Relaxed structures: amorphous SiO2/HfO2 with an oxide layer of 75% Sc and 25% Dy

Each slab has the added oxide between SiO2 below and HfO2 above. Learned potentials melted, quenched and relaxed it. DFT then relaxed only its middle, for up to 12 steps.

A slab (Dy2Hf24O108Sc6Si24), relaxed in r2SCAN:
164
Lattice="10.5 0 0 0 10.5 0 0 0 29" pbc="T T F"
O 4.651 5.591 5.329
O 7.371 4.934 5.357
O 6.246 7.569 5.544
O 1.428 1.684 5.604
O 9.384 2.866 5.599
O 2.756 3.813 5.565
Si 6.162 5.963 5.846
O 9.777 0.232 5.869
O 4.251 1.66 6.031
Si 3.29 5.213 6.148
Si 10.389 1.69 6.173
O 6.855 2.518 6.209
Si 8.045 3.649 6.186
O 2.093 6.323 6.16
O 6.211 10.37 6.17
Si 2.782 2.344 6.253
O 8.3 8.687 6.317
O 0.492 8.458 6.507
Si 6.706 8.83 6.49
Si 5.757 1.38 6.644
Si 9.676 9.382 6.753
Si 1.117 7.121 7.199
O 6.214 5.723 7.452
O 8.59 4.231 7.625
O 3.717 4.89 7.678
O 10.267 6.33 7.685
O 10.495 1.789 7.804
O 2.528 2.356 7.872
O 6.161 8.542 7.987
O 5.701 1.542 8.257
O 9.468 9.701 8.323
O 0.676 4.146 8.489
Si 9.78 4.975 8.451
Si 5.046 5.304 8.484
O 2.06 7.514 8.47
Si 1.121 2.605 8.646
O 5.292 3.933 9.344
Si 5.488 8.126 9.409
O 4.991 6.558 9.477
Si 5.241 2.319 9.585
O 4.071 8.902 9.571
Si 2.499 8.524 9.709
O 1.893 10.105 9.687
Si 9.478 10.077 9.868
O 3.838 1.649 10.044
O 9.393 5.056 10.006
O 1.273 2.07 10.143
Si 2.446 0.972 10.444
O 8.982 0.961 10.388
O 6.534 8.447 10.555
O 6.276 1.964 10.738
O 9.692 8.963 10.942
O 2.025 7.832 11.058
Si 9.203 5.069 11.614
Sc 7.778 1.838 11.774
O 7.945 4.071 11.923
O 2.466 0.779 12.03
O 9.16 6.631 11.981
Dy 7.746 8.352 12.249
Dy 0.528 7.744 12.527
O 10.378 4.545 12.675
O 7.191 0 12.903
O 6.874 6.611 13.416
Si 3.02 0.355 13.463
O 6.423 2.302 13.486
O 4.631 0.255 13.57
O 2.431 9.341 13.627
Sc 6.892 4.226 13.678
O 9.501 8.877 13.714
Si 6.13 0.741 13.886
O 4.42 7.67 13.972
O 4.973 5.026 14.102
Si 10.025 4.359 14.292
Si 5.539 6.56 14.323
O 8.714 3.373 14.392
O 1.742 7.082 14.406
O 2.462 1.288 14.614
Si 2.983 8.126 14.55
O 9.623 5.806 14.942
O 9.153 0.789 14.978
O 0.636 3.559 15.101
Si 9.223 9.671 15.087
O 6.462 0.701 15.503
O 6.769 3.847 15.799
O 6.048 6.559 15.849
O 7.887 8.887 15.798
Hf 7.943 2.104 15.918
Sc 8.171 6.705 16.033
Hf 1.703 2.273 16.125
Sc 4.872 4.377 16.06
O 3.02 8.488 16.122
O 10.451 9.368 16.118
O 3.104 3.577 16.395
Sc 0.975 7.393 16.355
O 9.721 7.301 17.39
O 2.059 0.657 17.486
Hf 6.621 9.635 17.453
O 8.34 0.385 17.573
O 5.422 2.778 17.624
O 1.739 6.079 17.648
O 4.891 0.222 17.713
O 7.987 5.61 17.656
O 8.354 2.879 17.779
O 4.819 5.232 17.921
O 5.234 8.239 18.035
Hf 3.315 9.409 18.005
O 1.062 2.992 18.051
O 1.323 8.689 18.091
Hf 9.821 9.318 18.14
Hf 6.742 4.167 18.285
Sc 2.653 4.35 18.26
O 7.875 8.513 18.591
Hf 4.96 1.639 19.227
Hf 1.647 1.521 19.266
Hf 8.261 1.531 19.319
Hf 4.79 6.714 19.308
Hf 8.672 6.697 19.275
O 3.268 2.764 19.438
Hf 1.363 7.06 19.412
O 3.226 8.026 19.514
O 6.694 0.278 19.626
O 10.181 0.538 19.562
O 3.24 0.212 19.761
O 6.731 2.857 19.818
O 3.105 5.565 19.849
O 10.277 5.569 19.797
O 6.692 5.739 19.788
O 10.125 8.159 19.804
O 1.46 1.454 21.445
O 4.954 1.453 21.439
O 8.463 1.456 21.437
O 1.46 6.703 21.441
O 4.957 6.704 21.441
O 8.461 6.707 21.439
O 1.458 4.181 21.635
O 4.955 4.182 21.63
O 8.457 4.184 21.632
O 1.46 9.43 21.633
O 4.956 9.432 21.637
O 8.46 9.436 21.633
Hf 6.708 0.049 21.924
Hf 3.208 0.05 21.93
Hf 10.211 0.052 21.926
Hf 3.207 5.301 21.926
Hf 6.707 5.301 21.924
Hf 10.207 5.301 21.925
Hf 1.457 2.716 23.027
Hf 4.956 2.715 23.02
Hf 8.457 2.715 23.02
Hf 1.458 7.965 23.024
Hf 4.958 7.965 23.025
Hf 8.459 7.968 23.021
O 3.209 1.427 23.399
O 6.709 1.426 23.39
O 10.208 1.426 23.396
O 6.705 3.865 23.446
O 3.207 6.676 23.396
O 6.709 6.676 23.393
O 10.208 6.678 23.393
O 6.708 9.117 23.45
O 3.208 3.868 23.452
O 10.205 3.867 23.45
O 3.206 9.117 23.457
O 10.209 9.119 23.451

A slab (Dy2Hf24O108Sc6Si24), relaxed in r2SCAN:
164
Lattice="10.5 0 0 0 10.5 0 0 0 29" pbc="T T F"
O 0.847 8.879 5.239
O 0.932 1.259 5.455
O 0.265 6.257 5.566
O 2.784 7.264 5.582
Si 1.23 7.497 6.01
Si 0.783 10.255 6.09
O 1.045 3.868 6.16
O 8.918 4.305 6.228
O 5.348 8.243 6.192
O 4.71 5.647 6.319
Si 4.135 7.156 6.438
Si 10.377 4.962 6.473
Si 1.398 2.364 6.584
O 9.794 10.191 6.687
O 8.168 1.87 6.81
O 2.973 2.084 6.886
O 4.761 0.127 6.976
O 6.418 3.913 7.006
O 2.071 10.156 7.109
Si 7.937 3.423 7.183
O 7.31 9.97 7.191
Si 5.804 9.42 7.26
Si 8.584 0.428 7.434
Si 3.33 0.616 7.515
Si 5.347 4.935 7.635
O 1.03 7.616 7.639
O 0.608 2.029 7.965
O 10.328 5.417 8.035
O 3.703 7.353 7.997
O 4.253 4.157 8.544
O 5.888 6.121 8.657
O 8.192 3.64 8.757
Si 0.256 6.779 8.804
O 5.713 8.797 8.763
O 9.165 0.664 8.956
O 3.46 0.611 9.123
Si 4.938 7.411 9.054
O 9.38 7.374 9.459
Si 0.842 2.277 9.588
O 2.006 3.389 9.564
Si 3.484 3.88 9.923
O 1.407 6.681 9.906
Si 4.492 1.041 10.27
O 10.052 2.874 10.305
Si 8.637 3.59 10.299
O 6.102 0.846 10.363
Sc 8.233 0.606 10.623
O 4.714 7.482 10.646
O 1.201 1.155 10.747
O 4.274 2.637 10.652
O 3.404 5.218 10.813
Si 8.63 7.707 10.871
O 8.21 9.239 10.928
O 8.707 4.973 11.053
Si 2.142 6.222 11.261
O 7.191 6.971 11.34
O 7.718 2.671 11.38
O 4.078 0.269 11.634
Si 5.696 7.238 11.919
O 1.141 5.177 11.966
O 9.684 7.352 12.051
O 2.571 7.476 12.178
Si 0.847 1.143 12.373
O 9.75 0.566 12.495
Dy 5.744 1.323 12.666
Dy 7.48 4.623 12.708
O 5.454 5.783 12.679
Sc 3.226 9.293 12.703
O 5.432 8.415 12.979
O 0.905 2.598 13.122
O 1.715 10.488 13.065
O 5.475 3.354 13.257
O 7.431 0.042 13.506
Si 9.559 7.222 13.649
Hf 1.24 4.509 13.741
Si 4.767 4.725 13.798
Si 9.064 10.369 13.837
O 3.187 4.861 13.873
O 8.125 6.458 14.034
O 9.385 8.795 14.155
O 4.345 10.331 14.236
O 0.154 6.216 14.257
Sc 6.149 9.345 14.719
O 7.965 3.846 14.924
O 9.312 0.758 15.165
O 5.559 5.044 15.174
O 3.249 2.7 15.438
O 6.094 0.722 15.789
Sc 7.896 2.031 15.788
Hf 7.344 5.703 15.762
O 6.387 7.631 15.808
Hf 3.738 0.815 15.883
O 1.223 4.343 15.943
O 1.971 0.229 16.374
Si 2.604 3.684 16.546
O 3.573 4.801 17.261
O 8.928 5.457 17.264
O 9.598 2.319 17.401
O 4.426 9.475 17.439
Hf 0.378 0.578 17.575
O 4.401 1.988 17.616
O 6.975 2.431 17.552
O 7.109 9.398 17.597
O 9.884 9.47 17.567
Hf 10.491 4.23 17.676
O 6.384 5.787 17.676
O 1.836 2.781 17.758
Hf 5.859 7.867 17.787
Sc 5.958 0.55 17.988
Sc 5.585 3.903 18.071
O 2.154 7.637 18.549
O 1.287 5.109 18.817
O 1.918 0.371 19.017
Hf 2.988 5.88 19.046
Hf 3.132 9.208 19.07
Hf 8.585 9.256 19.073
Hf 3.155 2.019 19.197
Hf 8.302 2.304 19.172
Hf 8.12 5.855 19.196
O 7.148 7.616 19.29
O 7.289 0.581 19.434
O 9.792 0.657 19.535
O 7.056 4.043 19.469
O 9.616 3.997 19.533
O 4.501 7.521 19.454
O 4.458 0.48 19.634
O 4.184 3.946 19.578
O 9.562 7.436 19.621
O 3.263 2.27 21.232
O 8.51 2.268 21.228
O 3.258 5.762 21.234
O 8.507 5.762 21.235
O 3.261 9.261 21.235
O 8.51 9.259 21.233
O 0.536 2.264 21.428
O 5.787 2.263 21.424
O 0.533 5.763 21.437
O 5.784 5.762 21.431
O 0.535 9.261 21.431
O 5.785 9.262 21.428
Hf 4.673 0.513 21.717
Hf 9.924 0.513 21.715
Hf 4.67 4.012 21.716
Hf 9.92 4.013 21.721
Hf 4.67 7.51 21.718
Hf 9.921 7.512 21.724
Hf 2.008 2.263 22.816
Hf 7.258 2.263 22.812
Hf 2.007 5.761 22.82
Hf 7.256 5.761 22.819
Hf 2.006 9.261 22.819
Hf 7.256 9.261 22.816
O 0.861 0.514 23.242
O 3.301 0.515 23.187
O 6.11 0.514 23.242
O 8.549 0.515 23.182
O 0.858 4.011 23.248
O 3.299 4.012 23.19
O 6.108 4.011 23.241
O 8.549 4.011 23.192
O 3.298 7.512 23.189
O 6.108 7.513 23.244
O 8.548 7.513 23.194
O 0.858 7.515 23.251
